Relaxed structures from a DFT study of interstitial H in amorphous Ga-Zn oxide (Ga:Zn = 1:5)

They can include metastable forms and reference structures, such as a clean host or a free molecule. Learned potentials proposed many of the starting structures, and made any amorphous part.

A periodic cell (Ga12HO78Zn60, charge +1), relaxed in r2SCAN:
151
Lattice="12.244 0 0 0 12.244 0 0 0 12.244" pbc="T T T"
O 2.646 9.754 0.045
Ga 1.024 3.538 0.243
O 4.988 12.094 0.238
Ga 3.794 8.321 0.345
O 10.261 9.934 0.28
Zn 7.7 2.382 0.414
Zn 5.721 10.304 0.43
O 0.956 5.32 0.647
O 0.052 0.374 0.729
Ga 8.789 8.974 0.769
O 9.539 2.498 1.038
Zn 5.778 4.295 1.14
Zn 2.794 5.813 1.166
Zn 11.574 6.225 1.304
H 9.858 4.332 1.365
Zn 11.212 11.233 1.511
O 9.835 5.28 1.621
O 5.188 8.839 1.63
O 3.139 1.357 1.799
O 0.275 9.81 1.79
Ga 1.234 1.078 1.941
O 0.588 2.815 1.852
O 4.055 4.62 1.856
O 2.681 7.667 1.901
Zn 2.192 9.861 1.929
Zn 5.191 0.76 1.995
O 6.325 2.457 1.974
O 9.411 11.958 1.994
O 6.496 5.947 2.427
Ga 9.511 1.494 2.568
O 8.274 9.023 2.579
Zn 6.594 7.873 2.684
Zn 3.468 2.996 2.882
Zn 8.371 5.555 2.871
O 6.026 11.482 2.903
O 12.12 6.852 3.049
Zn 7.958 11.051 2.999
Zn 11.99 8.841 3.297
Zn 4.934 9.873 3.313
Zn 4.941 5.375 3.501
O 3.131 10.466 3.489
O 1.024 0.276 3.555
Zn 0.13 3.492 3.633
Zn 1.898 7.092 3.555
O 10.819 2.086 3.712
O 8.145 1.532 3.818
Ga 6.754 2.811 3.917
O 2.029 3.668 4.041
O 5.02 3.511 4.172
O 7.938 4.232 4.341
Zn 2.703 0.038 4.404
Zn 10.808 6.384 4.413
O 8.854 6.742 4.394
O 5.991 8.609 4.481
Zn 9.057 8.678 4.482
O 4.363 0.937 4.613
O 3.487 6.22 4.588
Zn 11.902 0.822 4.755
Zn 9.659 3.349 4.821
O 11.205 4.518 4.814
O 1.202 8.431 4.795
O 10.867 9.18 4.767
Zn 5.979 12.046 4.851
O 7.871 11.25 4.961
Zn 2.501 9.744 5.194
Ga 2.686 4.719 5.348
Zn 8.896 0.6 5.468
Zn 4.811 7.492 5.616
Zn 7.655 5.716 5.676
O 6.506 2.188 5.9
Zn 6.953 9.697 5.94
Ga 4.643 2.192 5.96
O 10.667 12.237 5.998
Ga 12.168 8.522 6.131
O 2.138 11.43 6.183
O 0.429 1.829 6.277
O 11.268 6.892 6.357
O 3.704 8.838 6.389
O 9.31 2.389 6.473
O 5.596 10.965 6.501
O 3.687 3.674 6.576
O 5.892 6.18 6.611
O 8.705 9.073 6.571
O 1.406 4.945 6.696
Zn 11.672 4.933 6.671
Zn 10.04 10.596 6.782
Zn 1.687 2.917 7.128
Zn 0.461 11.923 7.077
O 11.899 10.006 7.226
Zn 3.758 11.243 7.222
Ga 7.665 2.46 7.335
Zn 9.688 7.473 7.32
Zn 11.038 1.936 7.426
O 8.475 6.007 7.441
O 4.397 0.986 7.491
Zn 4.624 5.118 7.662
O 1.139 7.969 7.902
Zn 6.136 12.212 7.886
Ga 2.933 8.484 7.994
O 7.798 0.812 8.088
O 10.954 3.899 8.152
Zn 1.657 6.102 8.231
Zn 6.881 6.8 8.31
O 3.583 6.817 8.502
Zn 9.126 4.614 8.649
O 11.979 0.603 8.673
O 7.412 3.65 8.68
O 9.596 11.005 8.787
O 2.097 2.61 8.923
Zn 12.001 8.977 8.934
Zn 8.577 9.462 8.861
O 3.346 10.049 8.914
O 6.868 8.697 8.963
O 10.199 8.172 9.109
Zn 3.627 1.412 9.19
O 4.472 4.521 9.481
Zn 8.748 0.397 9.647
Zn 5.207 9.72 9.551
O 5.922 11.469 9.647
O 1.082 5.292 9.872
Zn 11.239 11.438 9.854
Zn 0.883 1.476 9.982
Zn 11.572 4.331 9.966
Zn 6.05 3.559 10.118
Zn 2.702 4.037 10.088
O 6.542 6.288 10.193
Zn 4.557 6.376 10.254
O 9.789 5.24 10.416
O 0.342 10.113 10.402
O 2.468 0.397 10.553
O 4.977 1.931 10.558
Zn 2.278 10.717 10.635
Zn 10.214 7.148 10.742
O 10.147 0.319 11.006
Ga 5.926 0.42 10.997
Zn 6.945 8.119 10.952
O 12.116 2.851 11.153
Zn 8.051 5.504 11.344
Zn 1.242 6.574 11.312
O 5.133 8.779 11.261
O 7.637 0.866 11.44
O 3.222 6.757 11.635
O 2.678 3.218 11.829
O 6.937 4.03 11.89
O 11.797 7.377 11.874
O 8.545 7.455 11.943
Zn 3.415 1.398 12.005
Zn 12.121 9.287 12.128
Zn 10.949 1.639 12.179
O 7.58 10.133 12.183
Zn 8.867 11.634 12.19

A periodic cell (Ga12HO78Zn60, charge +1), relaxed in HSE06:
151
Lattice="12.244 0 0 0 12.244 0 0 0 12.244" pbc="T T T"
O 2.669 9.765 0.05
Ga 1.018 3.535 0.236
O 4.999 12.103 0.245
Ga 3.791 8.322 0.347
O 10.255 9.932 0.303
Zn 7.705 2.391 0.403
Zn 5.714 10.3 0.419
O 0.959 5.314 0.634
O 0.048 0.388 0.747
Ga 8.777 8.981 0.768
O 9.535 2.496 1.042
Zn 2.802 5.809 1.142
Zn 5.793 4.29 1.157
Zn 11.578 6.212 1.301
H 9.854 4.325 1.372
Zn 11.215 11.24 1.518
O 9.84 5.268 1.633
O 5.182 8.843 1.63
O 3.131 1.361 1.797
O 0.591 2.827 1.849
O 4.057 4.619 1.847
O 0.278 9.814 1.786
Ga 1.231 1.095 1.949
O 2.693 7.653 1.896
Zn 2.191 9.877 1.921
Zn 5.196 0.761 1.998
O 6.337 2.46 1.98
O 9.408 11.966 2.004
O 6.498 5.949 2.434
Ga 9.507 1.499 2.57
O 8.269 9.017 2.574
Zn 6.582 7.877 2.687
Zn 3.462 3.004 2.879
Zn 8.371 5.555 2.882
O 6.025 11.489 2.921
O 12.13 6.835 3.046
Zn 7.954 11.048 3.002
Zn 12.002 8.814 3.274
Zn 4.932 9.879 3.308
Zn 4.934 5.365 3.494
O 3.127 10.46 3.492
O 1.028 0.297 3.558
Zn 0.126 3.505 3.627
Zn 1.912 7.095 3.553
O 10.813 2.089 3.708
O 8.148 1.545 3.823
Ga 6.756 2.817 3.921
O 2.026 3.679 4.04
O 5.026 3.509 4.165
Zn 2.701 0.028 4.409
O 7.936 4.233 4.35
Zn 10.817 6.384 4.418
O 8.861 6.738 4.397
O 5.989 8.612 4.484
Zn 9.057 8.671 4.48
O 4.357 0.941 4.621
O 3.491 6.213 4.593
O 10.872 9.149 4.739
Zn 11.903 0.842 4.755
Zn 9.655 3.342 4.827
O 11.198 4.516 4.816
O 1.203 8.427 4.792
Zn 5.987 12.059 4.86
O 7.882 11.251 4.961
Zn 2.496 9.741 5.196
Ga 2.691 4.715 5.346
Zn 8.909 0.602 5.459
Zn 4.809 7.497 5.62
Zn 7.658 5.722 5.682
O 6.503 2.184 5.905
Zn 6.954 9.709 5.935
Ga 4.644 2.181 5.966
O 10.677 12.225 5.988
Ga 12.154 8.526 6.104
O 2.135 11.422 6.187
O 0.431 1.828 6.285
O 11.281 6.895 6.362
O 3.704 8.845 6.391
O 9.309 2.379 6.478
O 5.603 10.975 6.503
O 3.692 3.668 6.562
O 5.892 6.186 6.614
O 8.707 9.072 6.566
O 1.418 4.939 6.697
Zn 11.684 4.93 6.662
Zn 10.033 10.603 6.799
Zn 1.694 2.918 7.129
Zn 0.448 11.917 7.072
O 11.889 9.991 7.212
Zn 3.761 11.237 7.216
Ga 7.666 2.449 7.334
Zn 9.695 7.473 7.314
Zn 11.046 1.938 7.43
O 8.478 6.015 7.444
O 4.392 0.982 7.493
Zn 4.624 5.111 7.655
O 1.151 7.975 7.909
Zn 6.13 12.217 7.897
Ga 2.936 8.486 7.992
O 7.79 0.815 8.099
O 10.955 3.901 8.146
Zn 1.663 6.112 8.224
Zn 6.884 6.809 8.307
O 3.586 6.821 8.491
Zn 9.126 4.613 8.641
O 11.981 0.598 8.677
O 7.415 3.644 8.669
O 9.588 11.006 8.792
O 2.103 2.602 8.92
Zn 12.005 8.975 8.922
Zn 8.596 9.445 8.871
O 3.353 10.039 8.915
O 6.877 8.7 8.974
O 10.203 8.167 9.109
Zn 3.63 1.406 9.198
O 4.465 4.523 9.475
Zn 5.214 9.726 9.561
Zn 8.735 0.388 9.659
O 5.905 11.481 9.657
O 1.081 5.294 9.86
Zn 11.229 11.443 9.857
Zn 0.89 1.477 9.977
Zn 11.57 4.329 9.959
Zn 6.047 3.566 10.111
Zn 2.697 4.029 10.085
O 6.535 6.282 10.185
Zn 4.548 6.375 10.242
O 9.783 5.241 10.41
O 0.331 10.106 10.4
O 2.466 0.391 10.557
O 4.979 1.933 10.557
Zn 2.268 10.711 10.635
Zn 10.207 7.144 10.745
Zn 6.933 8.102 10.949
O 10.141 0.314 11.017
Ga 5.923 0.428 11.003
O 12.112 2.853 11.151
Zn 8.045 5.503 11.329
Zn 1.237 6.564 11.306
O 5.136 8.779 11.267
O 7.632 0.871 11.438
O 3.222 6.767 11.629
O 2.665 3.211 11.824
O 6.933 4.034 11.887
O 11.794 7.372 11.872
O 8.538 7.466 11.943
Zn 3.41 1.394 12.005
Zn 12.097 9.282 12.127
Zn 10.948 1.64 12.178
O 7.58 10.15 12.199
Zn 8.864 11.647 12.212

A periodic cell (Ga12HO78Zn60, charge -1), relaxed in r2SCAN:
151
Lattice="12.244 0 0 0 12.244 0 0 0 12.244" pbc="T T T"
Ga 1.074 3.416 0.213
O 10.234 9.818 0.223
O 4.952 12.192 0.185
Zn 5.663 10.322 0.304
Zn 7.656 2.42 0.404
Ga 3.723 8.278 0.382
O 0.938 5.214 0.552
Ga 8.689 8.963 0.678
O 2.002 0.135 0.92
O 9.462 2.576 0.97
Zn 5.87 4.402 1.125
Zn 2.79 5.663 1.089
Zn 11.554 6.175 1.235
O 11.367 0.67 1.348
O 9.728 5.628 1.464
O 5.123 8.94 1.601
Zn 2.192 10.593 1.634
Zn 10.924 11.062 1.565
O 0.295 9.975 1.668
O 4.116 4.569 1.829
O 0.829 2.797 1.891
O 2.82 7.439 1.86
Zn 5.247 0.906 1.953
Ga 0.815 0.966 1.975
O 6.416 2.546 1.975
O 9.132 11.915 1.955
H 3.692 1.597 2.101
Ga 9.729 1.448 2.406
O 6.492 6.01 2.431
O 8.184 9.031 2.507
Zn 6.502 7.932 2.639
Zn 8.423 5.652 2.831
Zn 3.586 2.98 2.945
O 5.904 11.582 2.898
O 12.204 6.827 2.964
Zn 7.781 11.046 2.968
Zn 12.141 8.799 3.054
Zn 4.825 9.949 3.261
O 3.046 10.579 3.425
Zn 4.951 5.392 3.482
Zn 1.974 7.143 3.506
Zn 0.214 3.506 3.629
O 0.98 0.32 3.662
O 10.912 2.158 3.676
O 8.335 1.659 3.75
Ga 6.87 2.853 3.876
O 2.112 3.668 4.057
O 5.123 3.549 4.203
O 7.993 4.312 4.299
Zn 10.835 6.408 4.296
Zn 2.67 0.117 4.44
O 8.899 6.796 4.395
O 5.932 8.697 4.432
Zn 9.046 8.73 4.351
O 10.873 9.251 4.428
O 3.515 6.247 4.576
O 4.324 0.979 4.687
Zn 9.691 3.354 4.715
O 1.192 8.478 4.71
Zn 11.835 0.868 4.808
O 11.249 4.567 4.769
O 7.772 11.329 4.925
Zn 5.894 12.069 4.875
Zn 2.473 9.811 5.126
Ga 2.705 4.772 5.344
Zn 8.878 0.647 5.366
Zn 7.713 5.741 5.648
Zn 4.819 7.536 5.584
Ga 11.993 8.672 5.846
O 6.587 2.201 5.865
Ga 4.718 2.265 5.948
Zn 6.944 9.734 5.893
O 10.597 12.227 5.982
O 2.121 11.444 6.22
O 0.417 1.846 6.307
O 11.267 7.006 6.259
O 3.638 8.844 6.305
O 9.365 2.448 6.429
O 8.73 9.115 6.415
O 5.924 6.196 6.516
O 5.577 10.956 6.535
O 3.701 3.707 6.553
Zn 11.66 5.03 6.623
O 1.401 4.981 6.666
Zn 9.929 10.668 6.863
Zn 0.42 11.933 7.05
Zn 1.702 2.962 7.083
O 11.835 9.983 7.128
Zn 9.668 7.548 7.24
Ga 7.739 2.486 7.312
Zn 3.75 11.3 7.256
Zn 11.033 2.03 7.429
O 8.52 6.04 7.431
O 4.462 1.033 7.462
Zn 4.655 5.143 7.611
Ga 2.944 8.488 7.944
Zn 6.153 12.236 7.887
O 7.843 0.81 8.024
O 10.992 3.987 8.128
O 1.196 7.953 8.126
Zn 1.693 6.085 8.238
Zn 6.868 6.783 8.232
O 3.624 6.8 8.344
O 11.895 0.596 8.631
O 7.515 3.675 8.651
Zn 9.158 4.705 8.733
O 9.539 10.965 8.814
O 2.093 2.603 8.868
Zn 11.986 8.962 8.86
O 3.444 10.015 8.877
O 6.889 8.639 8.979
Zn 8.576 9.404 9.039
O 10.186 8.156 9.076
Zn 3.743 1.566 9.156
O 4.403 4.473 9.389
Zn 8.686 0.393 9.639
Zn 5.291 9.706 9.584
O 5.969 11.486 9.663
Zn 11.197 11.43 9.842
Zn 0.933 1.394 9.851
Zn 11.67 4.298 9.949
O 1.167 5.213 9.864
O 6.34 6.133 9.979
Zn 2.738 3.936 10.131
Zn 6.17 3.884 10.114
Zn 4.415 6.352 10.148
O 2.536 0.296 10.251
O 0.317 10.142 10.329
O 5.156 2.091 10.382
O 9.947 5.194 10.488
Zn 2.302 10.635 10.508
Zn 10.201 7.158 10.73
Ga 5.898 0.543 10.934
Zn 6.825 7.752 10.926
O 10.095 0.284 10.982
O 12.164 2.73 11.112
Zn 1.237 6.553 11.264
O 5.138 8.705 11.27
O 7.619 0.927 11.407
O 3.187 6.718 11.578
O 2.713 2.977 11.813
O 11.838 7.388 11.807
O 8.496 7.452 11.846
O 7.098 4.19 11.925
Zn 3.184 1.052 11.981
Zn 10.742 1.767 12.015
Zn 8.76 5.221 12.1
Zn 12.166 9.297 12.073
O 2.592 9.67 12.18
O 7.534 10.204 12.162
Zn 8.756 11.709 12.211

A periodic cell (Ga12HO78Zn60, charge -1), relaxed in HSE06:
151
Lattice="12.244 0 0 0 12.244 0 0 0 12.244" pbc="T T T"
Ga 1.069 3.417 0.209
O 10.22 9.826 0.24
O 4.955 12.198 0.188
Zn 5.655 10.317 0.296
Zn 7.655 2.423 0.403
Ga 3.722 8.28 0.382
O 0.941 5.212 0.545
Ga 8.677 8.974 0.679
O 1.994 0.145 0.933
O 9.46 2.567 0.967
Zn 5.884 4.398 1.142
Zn 2.799 5.666 1.07
Zn 11.553 6.172 1.227
O 11.365 0.67 1.357
O 9.725 5.619 1.461
O 5.119 8.941 1.6
Zn 2.179 10.6 1.632
Zn 10.922 11.066 1.576
O 0.289 9.97 1.66
O 4.118 4.571 1.822
O 0.813 2.803 1.882
O 2.829 7.432 1.857
Zn 5.254 0.903 1.957
Ga 0.809 0.978 1.98
O 6.422 2.546 1.983
O 9.13 11.925 1.965
H 3.684 1.591 2.102
Ga 9.726 1.454 2.406
O 6.492 6.014 2.437
O 8.177 9.031 2.504
Zn 6.491 7.939 2.645
Zn 8.42 5.654 2.833
Zn 3.594 2.99 2.947
O 5.902 11.583 2.914
O 12.206 6.82 2.957
Zn 12.147 8.786 3.04
Zn 7.778 11.05 2.973
Zn 4.82 9.954 3.253
O 3.039 10.572 3.431
Zn 4.943 5.388 3.474
Zn 1.979 7.14 3.502
Zn 0.213 3.514 3.622
O 0.986 0.343 3.662
O 10.907 2.162 3.67
O 8.339 1.67 3.755
Ga 6.874 2.86 3.882
O 2.111 3.679 4.054
O 5.131 3.551 4.202
O 7.994 4.314 4.306
Zn 10.844 6.4 4.297
Zn 9.046 8.721 4.344
Zn 2.672 0.105 4.44
O 8.908 6.791 4.392
O 5.924 8.698 4.438
O 10.869 9.247 4.402
O 3.514 6.242 4.581
O 4.321 0.985 4.692
Zn 9.688 3.348 4.721
O 1.184 8.476 4.7
Zn 11.842 0.893 4.805
O 11.246 4.562 4.771
O 7.782 11.334 4.928
Zn 5.9 12.079 4.882
Zn 2.459 9.807 5.131
Ga 2.712 4.766 5.343
Zn 8.896 0.645 5.36
Zn 7.714 5.749 5.65
Zn 4.807 7.541 5.591
Ga 11.976 8.678 5.814
O 6.583 2.204 5.871
Zn 6.944 9.745 5.885
Ga 4.72 2.256 5.954
O 10.617 12.209 5.966
O 2.116 11.441 6.221
O 0.421 1.851 6.313
O 11.278 7.012 6.254
O 3.621 8.844 6.315
O 9.366 2.433 6.433
O 8.732 9.112 6.406
O 3.709 3.704 6.545
O 5.925 6.204 6.519
O 5.581 10.962 6.534
Zn 11.676 5.03 6.615
O 1.415 4.979 6.668
Zn 9.932 10.664 6.862
Zn 0.404 11.93 7.041
Zn 1.71 2.965 7.087
O 11.836 9.962 7.116
Zn 9.677 7.546 7.232
Zn 3.749 11.287 7.247
Ga 7.741 2.477 7.311
Zn 11.043 2.036 7.431
O 8.524 6.047 7.43
O 4.456 1.027 7.461
Zn 4.659 5.138 7.611
Zn 6.144 12.239 7.895
O 7.833 0.813 8.033
Ga 2.946 8.485 7.956
O 10.996 3.99 8.123
Zn 1.711 6.081 8.243
Zn 6.872 6.792 8.229
O 1.217 7.945 8.19
O 3.635 6.8 8.334
O 11.901 0.598 8.633
O 7.522 3.671 8.64
Zn 9.161 4.706 8.724
O 9.531 10.966 8.806
O 2.102 2.599 8.868
Zn 11.988 8.959 8.854
O 3.451 10.009 8.879
O 6.897 8.644 8.981
Zn 8.593 9.393 9.043
O 10.188 8.152 9.073
Zn 3.741 1.549 9.159
O 4.404 4.478 9.394
Zn 8.667 0.381 9.648
Zn 5.3 9.709 9.59
O 5.962 11.492 9.671
Zn 0.94 1.397 9.848
Zn 11.184 11.44 9.834
Zn 11.67 4.295 9.946
O 1.169 5.205 9.863
O 6.34 6.135 9.971
Zn 2.742 3.927 10.135
Zn 6.174 3.882 10.105
Zn 4.415 6.356 10.14
O 2.533 0.292 10.259
O 0.302 10.147 10.327
O 5.157 2.087 10.375
O 9.948 5.196 10.482
Zn 2.292 10.629 10.506
Zn 10.195 7.156 10.733
Ga 5.894 0.547 10.94
Zn 6.825 7.746 10.919
O 10.085 0.281 10.984
O 12.16 2.73 11.115
Zn 1.235 6.544 11.259
O 5.142 8.7 11.272
O 7.611 0.926 11.41
O 3.188 6.728 11.574
O 2.703 2.973 11.815
O 11.837 7.388 11.802
O 8.496 7.469 11.846
O 7.097 4.189 11.925
Zn 3.177 1.046 11.989
Zn 10.745 1.754 12.02
Zn 8.769 5.207 12.095
Zn 12.134 9.301 12.066
O 2.618 9.684 12.184
O 7.53 10.214 12.17
Zn 8.75 11.719 12.228

A periodic cell (Ga12O78Zn60), relaxed in r2SCAN:
150
Lattice="12.244 0 0 0 12.244 0 0 0 12.244" pbc="T T T"
O 5.041 12.158 0.239
O 10.249 9.852 0.259
Zn 5.681 10.226 0.286
Zn 7.659 2.401 0.393
Ga 1.149 3.331 0.383
Ga 3.718 8.232 0.478
O 0.916 5.12 0.686
Ga 8.712 8.961 0.697
O 9.47 2.536 0.947
Zn 5.785 4.339 1.185
Zn 2.811 5.614 1.163
O 2.43 0.225 1.312
O 11.543 0.702 1.265
Zn 11.474 6.093 1.267
O 9.651 5.531 1.475
O 0.371 9.961 1.649
Zn 11.033 11.095 1.582
O 5.117 8.976 1.691
Zn 2.283 10.555 1.69
Zn 5.537 0.748 1.911
O 2.799 7.383 1.94
O 6.364 2.48 2.004
O 4.04 4.421 1.959
O 9.24 11.93 1.956
Ga 0.922 0.882 2.074
O 1.239 2.705 2.152
Ga 9.774 1.466 2.404
O 6.419 5.98 2.429
O 8.189 9.03 2.52
Zn 6.499 7.908 2.682
Zn 8.361 5.646 2.849
O 12.055 6.847 2.955
Zn 7.915 11.011 3
Zn 3.076 3.103 3.069
Zn 12.177 8.802 3.058
O 6.018 11.673 3.196
Zn 4.929 9.998 3.388
Zn 1.811 6.81 3.488
O 3.124 10.555 3.509
Zn 4.913 5.373 3.572
O 8.365 1.635 3.73
O 10.952 2.147 3.673
O 0.823 12.237 3.655
Ga 6.889 2.841 3.872
O 1.861 4.535 3.957
Zn 0.224 3.479 4.051
O 3.575 1.634 4.299
O 7.996 4.292 4.325
Zn 10.752 6.402 4.332
Zn 2.588 0.029 4.439
O 5.277 3.648 4.384
O 8.813 6.812 4.404
Zn 9.07 8.729 4.386
O 10.894 9.27 4.444
O 6.015 8.713 4.492
Zn 9.666 3.338 4.727
O 3.642 6.376 4.707
O 1.19 8.314 4.723
Zn 11.917 0.852 4.833
O 11.099 4.605 4.899
O 8.115 11.221 4.969
Zn 2.461 9.649 5.079
Zn 6.353 12.217 5.064
Zn 9.085 0.642 5.32
Ga 2.654 5.045 5.513
O 6.486 1.873 5.727
Ga 4.574 2.349 5.719
Zn 7.697 5.729 5.689
Zn 4.882 7.598 5.67
Ga 11.988 8.607 5.837
Zn 7.016 9.702 5.941
O 0.373 2.336 5.962
O 10.772 0.031 6.137
O 2.096 11.355 6.186
O 11.235 6.986 6.298
O 9.306 2.36 6.41
O 3.685 8.941 6.407
O 3.619 3.775 6.525
O 8.753 9.061 6.509
O 5.674 11.006 6.46
O 5.949 6.212 6.599
Zn 11.618 5.025 6.723
O 1.354 5.075 6.827
Zn 9.921 10.648 6.83
Zn 1.706 3.014 7.106
Zn 3.791 11.089 7.11
Zn 0.42 11.684 7.09
O 4.342 1.022 7.239
Ga 7.655 2.362 7.242
O 11.804 9.878 7.158
Zn 11.101 2.006 7.345
Zn 9.674 7.497 7.326
O 8.545 5.976 7.471
Zn 4.669 5.126 7.642
Zn 5.975 0.03 7.943
O 7.731 0.736 8.036
Ga 2.951 8.461 8.017
O 10.972 3.88 8.193
Zn 6.904 6.74 8.289
O 1.216 7.945 8.255
Zn 1.696 6.087 8.428
O 3.642 6.786 8.403
O 12.025 0.598 8.545
O 7.408 3.617 8.524
Zn 9.113 4.578 8.728
O 9.567 10.963 8.793
O 2.095 2.557 8.861
Zn 11.964 8.913 8.925
O 3.472 9.996 8.921
Zn 3.712 1.463 9.035
O 6.914 8.598 9.047
Zn 8.593 9.399 9.043
O 10.178 8.125 9.152
O 4.373 4.441 9.415
Zn 8.672 0.36 9.606
Zn 5.3 9.628 9.639
O 5.924 11.43 9.675
Zn 11.236 11.451 9.789
Zn 0.95 1.377 9.896
Zn 11.649 4.227 10.02
O 1.154 5.129 9.984
O 6.353 6.06 10.02
Zn 6.135 3.817 10.088
Zn 2.736 3.848 10.182
Zn 4.421 6.304 10.21
O 2.534 0.265 10.322
O 5.134 1.986 10.271
O 0.32 10.145 10.357
O 9.887 5.102 10.504
Zn 2.318 10.579 10.518
Zn 10.187 7.065 10.763
O 10.118 0.303 10.918
Ga 5.918 0.499 10.93
Zn 6.85 7.676 10.964
O 0.008 2.697 11.222
O 5.159 8.619 11.338
O 7.633 0.899 11.408
Zn 1.23 6.462 11.389
O 3.192 6.66 11.658
O 2.764 2.927 11.886
O 11.821 7.326 11.853
O 8.515 7.434 11.893
Zn 3.222 1.002 12.003
Zn 10.76 1.749 11.993
O 7.005 4.126 11.956
Zn 8.689 5.161 12.11
Zn 12.132 9.251 12.081
O 2.68 9.683 12.224
O 7.562 10.22 12.2
Zn 8.834 11.685 12.193

A periodic cell (Ga12HO78Zn60, charge +1), relaxed in r2SCAN:
151
Lattice="12.244 0 0 0 12.244 0 0 0 12.244" pbc="T T T"
O 2.72 9.768 0.025
O 7.582 10.312 0.131
Ga 0.967 3.55 0.249
O 10.273 9.925 0.238
O 4.991 12.095 0.228
Ga 3.814 8.296 0.348
Zn 7.664 2.362 0.398
Zn 5.702 10.287 0.417
O 0.094 0.353 0.668
O 0.85 5.337 0.704
Ga 8.757 9.019 0.703
O 9.501 2.341 0.982
Zn 5.806 4.353 1.131
Zn 11.337 6.106 1.081
Zn 2.732 5.771 1.176
O 9.583 5.431 1.41
Zn 11.209 11.241 1.436
O 5.176 8.822 1.659
O 3.136 1.36 1.786
O 0.552 2.778 1.834
O 4.068 4.646 1.85
O 0.306 9.839 1.754
Ga 1.239 1.06 1.91
O 2.651 7.642 1.875
Zn 2.207 9.977 1.855
Zn 5.211 0.752 1.97
O 6.314 2.454 1.965
O 9.452 11.918 2.044
O 6.484 5.954 2.436
H 10.284 7.544 2.518
Ga 9.513 1.472 2.567
O 8.333 8.976 2.565
Zn 6.632 7.875 2.698
Zn 3.474 3.008 2.837
O 11.179 7.249 2.756
Zn 8.379 5.543 2.855
O 6.018 11.477 2.913
Zn 7.949 11.008 2.956
Zn 11.982 9.045 3.334
Zn 4.931 9.878 3.322
O 1.024 0.261 3.536
Zn 5.003 5.325 3.52
O 3.098 10.415 3.494
Zn 0.113 3.47 3.6
O 10.818 2.087 3.712
Zn 2.486 7.415 3.7
O 8.148 1.514 3.822
Ga 6.762 2.787 3.9
O 2.014 3.743 3.948
O 5.014 3.465 4.16
O 7.935 4.225 4.324
Zn 2.703 0.042 4.385
O 8.714 6.784 4.436
Zn 10.639 6.392 4.486
O 6 8.63 4.489
Zn 9.033 8.723 4.531
O 4.361 0.902 4.625
Zn 11.898 0.813 4.743
O 11.191 4.57 4.732
O 3.62 6.189 4.665
O 1.14 8.362 4.685
Zn 9.654 3.337 4.798
O 10.863 9.226 4.838
O 7.877 11.219 4.941
Zn 5.988 12.028 4.851
Zn 2.384 9.784 5.211
Ga 2.657 4.713 5.312
Zn 8.892 0.573 5.479
Zn 7.627 5.673 5.692
Zn 4.905 7.521 5.686
Ga 4.645 2.179 5.943
O 6.506 2.192 5.897
Zn 6.949 9.713 5.962
O 10.68 12.224 6
Ga 12.168 8.488 6.147
O 0.403 1.873 6.237
O 2.121 11.446 6.188
O 11.236 6.875 6.335
O 3.613 8.783 6.296
O 9.315 2.386 6.451
O 3.637 3.639 6.526
O 5.567 10.952 6.508
O 1.377 4.946 6.65
Zn 11.647 4.896 6.632
O 5.881 6.127 6.614
O 8.686 9.072 6.591
Zn 10.051 10.578 6.793
Zn 1.691 2.901 7.112
Zn 0.425 11.92 7.072
O 11.924 10.002 7.224
Ga 7.676 2.441 7.331
Zn 9.646 7.457 7.312
Zn 3.741 11.284 7.257
Zn 11.032 1.943 7.423
O 4.397 0.999 7.5
O 8.473 5.969 7.456
Zn 4.585 5.074 7.627
O 1.114 7.959 7.829
Zn 6.131 12.209 7.886
O 7.83 0.753 8.007
Ga 2.918 8.479 7.952
O 10.939 3.903 8.132
Zn 1.621 6.087 8.192
Zn 6.854 6.728 8.309
O 3.525 6.795 8.433
O 11.962 0.596 8.662
O 7.434 3.603 8.693
Zn 9.097 4.611 8.73
O 9.591 10.97 8.791
O 2.064 2.587 8.91
Zn 12.01 8.977 8.932
Zn 8.554 9.438 8.892
O 3.38 10.011 8.893
O 6.88 8.615 9.011
O 10.213 8.169 9.058
Zn 3.688 1.524 9.208
O 4.368 4.427 9.402
Zn 8.734 0.38 9.622
Zn 5.259 9.683 9.592
O 5.867 11.48 9.643
Zn 11.592 4.314 9.934
O 1.073 5.305 9.854
Zn 11.231 11.416 9.857
Zn 0.89 1.43 9.976
Zn 2.626 4.015 10.091
O 6.309 6.11 10.066
Zn 6.103 3.833 10.159
Zn 4.385 6.308 10.19
O 0.371 10.108 10.39
O 9.859 5.206 10.458
O 2.5 0.416 10.551
O 4.988 2.015 10.616
Zn 2.303 10.738 10.625
Zn 10.132 7.159 10.672
Zn 6.853 7.757 10.942
O 10.146 0.308 10.983
Ga 5.901 0.457 10.981
O 12.124 2.839 11.13
Zn 1.205 6.574 11.311
O 5.189 8.729 11.298
O 7.628 0.901 11.352
O 3.163 6.754 11.639
O 11.76 7.371 11.769
O 2.645 3.287 11.868
O 7.034 4.097 11.94
O 8.517 7.508 11.879
Zn 3.43 1.466 11.992
Zn 8.63 5.214 12.015
Zn 12.094 9.256 12.104
Zn 10.958 1.627 12.153
Zn 8.857 11.748 12.227
